Relaxed structures: Sr2CuCl4I2

Hydrostatic pressure was applied to Sr2CuCl4I2. The atoms and the lattice relaxed at each pressure.

Sr2CuCl4I2 (I4/mmm), unstable to distortion according to a learned potential, relaxed in r2SCAN (our DFT code) (doubtful):
{"group": "I4/mmm", "cell": {"a": 7.924, "c": 9.486}, "sites": [["Cl", "8j", 0, 0.2996, 0.5], ["Cu", "2b", 0, 0, 0.5], ["I", "4e", 0, 0, 0.1971], ["Sr", "4d", 0, 0.5, 0.25]]}

Sr2CuCl4I2 (I4/mmm), unstable to distortion according to a learned potential, relaxed in PBE (GPAW):
{"group": "I4/mmm", "cell": {"a": 8.256, "c": 9.202}, "sites": [["Cl", "8j", 0, 0.2975, 0.5], ["Cu", "2b", 0, 0, 0.5], ["I", "4e", 0, 0, 0.1947], ["Sr", "4d", 0, 0.5, 0.25]]}

Sr2CuCl4I2 (I4/mmm), unstable to distortion according to a learned potential, relaxed in rVV10 (our DFT code):
{"group": "I4/mmm", "cell": {"a": 7.679, "c": 9.844}, "sites": [["Cl", "8j", 0, 0.3037, 0.5], ["Cu", "2b", 0, 0, 0.5], ["I", "4e", 0, 0, 0.192], ["Sr", "4d", 0, 0.5, 0.25]]}

Sr2CuCl4I2 (I4/mmm), unstable to distortion according to a learned potential, relaxed in LDA (SIESTA) (doubtful: it relaxed to a cell whose proportions differ from the given one's by over 8%):
{"group": "I4/mmm", "cell": {"a": 7.421, "c": 9.694}, "sites": [["Cl", "8j", 0, 0.305, 0.5], ["Cu", "2b", 0, 0, 0.5], ["I", "4e", 0, 0, 0.196], ["Sr", "4d", 0, 0.5, 0.25]]}

Sr2CuCl4I2 (I4/mmm), at 1.5 GPa, relaxed in r2SCAN (our DFT code) (doubtful):
{"group": "I4/mmm", "cell": {"a": 7.326, "c": 10.128}, "sites": [["Cl", "8j", 0, 0.3053, 0.5], ["Cu", "2b", 0, 0, 0.5], ["I", "4e", 0, 0, 0.1945], ["Sr", "4d", 0, 0.5, 0.25]]}

Sr2CuCl4I2 (I4/mmm), at 1.5 GPa, relaxed in PBE (GPAW):
{"group": "I4/mmm", "cell": {"a": 7.602, "c": 9.771}, "sites": [["Cl", "8j", 0, 0.3041, 0.5], ["Cu", "2b", 0, 0, 0.5], ["I", "4e", 0, 0, 0.1939], ["Sr", "4d", 0, 0.5, 0.25]]}

Sr2CuCl4I2 (I4/mmm), at 1.5 GPa, relaxed in rVV10 (our DFT code):
{"group": "I4/mmm", "cell": {"a": 7.392, "c": 10.017}, "sites": [["Cl", "8j", 0, 0.3065, 0.5], ["Cu", "2b", 0, 0, 0.5], ["I", "4e", 0, 0, 0.1904], ["Sr", "4d", 0, 0.5, 0.25]]}

Sr2CuCl4I2 (I4/mmm), at 1.5 GPa, relaxed in LDA (SIESTA):
{"group": "I4/mmm", "cell": {"a": 7.251, "c": 9.734}, "sites": [["Cl", "8j", 0, 0.3069, 0.5], ["Cu", "2b", 0, 0, 0.5], ["I", "4e", 0, 0, 0.1941], ["Sr", "4d", 0, 0.5, 0.25]]}

Sr2CuCl4I2 (I4/mmm), at 3 GPa, relaxed in r2SCAN (our DFT code) (doubtful):
{"group": "I4/mmm", "cell": {"a": 7.212, "c": 10.064}, "sites": [["Cl", "8j", 0, 0.3064, 0.5], ["Cu", "2b", 0, 0, 0.5], ["I", "4e", 0, 0, 0.1926], ["Sr", "4d", 0, 0.5, 0.25]]}

Sr2CuCl4I2 (I4/mmm), at 3 GPa, relaxed in PBE (GPAW):
{"group": "I4/mmm", "cell": {"a": 7.33, "c": 9.955}, "sites": [["Cl", "8j", 0, 0.307, 0.5], ["Cu", "2b", 0, 0, 0.5], ["I", "4e", 0, 0, 0.1926], ["Sr", "4d", 0, 0.5, 0.25]]}

Sr2CuCl4I2 (I4/mmm), at 3 GPa, relaxed in rVV10 (our DFT code):
{"group": "I4/mmm", "cell": {"a": 7.238, "c": 10.034}, "sites": [["Cl", "8j", 0, 0.3079, 0.5], ["Cu", "2b", 0, 0, 0.5], ["I", "4e", 0, 0, 0.1891], ["Sr", "4d", 0, 0.5, 0.25]]}

Sr2CuCl4I2 (I4/mmm), at 3 GPa, relaxed in LDA (SIESTA):
{"group": "I4/mmm", "cell": {"a": 7.118, "c": 9.749}, "sites": [["Cl", "8j", 0, 0.3084, 0.5], ["Cu", "2b", 0, 0, 0.5], ["I", "4e", 0, 0, 0.1924], ["Sr", "4d", 0, 0.5, 0.25]]}

Sr2CuCl4I2 (I4/mmm), at 4.5 GPa, relaxed in r2SCAN (our DFT code) (doubtful):
{"group": "I4/mmm", "cell": {"a": 7.122, "c": 9.998}, "sites": [["Cl", "8j", 0, 0.3073, 0.5], ["Cu", "2b", 0, 0, 0.5], ["I", "4e", 0, 0, 0.1911], ["Sr", "4d", 0, 0.5, 0.25]]}

Sr2CuCl4I2 (I4/mmm), at 4.5 GPa, relaxed in PBE (GPAW):
{"group": "I4/mmm", "cell": {"a": 7.189, "c": 9.966}, "sites": [["Cl", "8j", 0, 0.3085, 0.5], ["Cu", "2b", 0, 0, 0.5], ["I", "4e", 0, 0, 0.1911], ["Sr", "4d", 0, 0.5, 0.25]]}

Sr2CuCl4I2 (I4/mmm), at 4.5 GPa, relaxed in rVV10 (our DFT code):
{"group": "I4/mmm", "cell": {"a": 7.137, "c": 9.993}, "sites": [["Cl", "8j", 0, 0.3088, 0.5], ["Cu", "2b", 0, 0, 0.5], ["I", "4e", 0, 0, 0.1879], ["Sr", "4d", 0, 0.5, 0.25]]}

Sr2CuCl4I2 (I4/mmm), at 4.5 GPa, relaxed in LDA (SIESTA):
{"group": "I4/mmm", "cell": {"a": 7.018, "c": 9.741}, "sites": [["Cl", "8j", 0, 0.3095, 0.5], ["Cu", "2b", 0, 0, 0.5], ["I", "4e", 0, 0, 0.1909], ["Sr", "4d", 0, 0.5, 0.25]]}
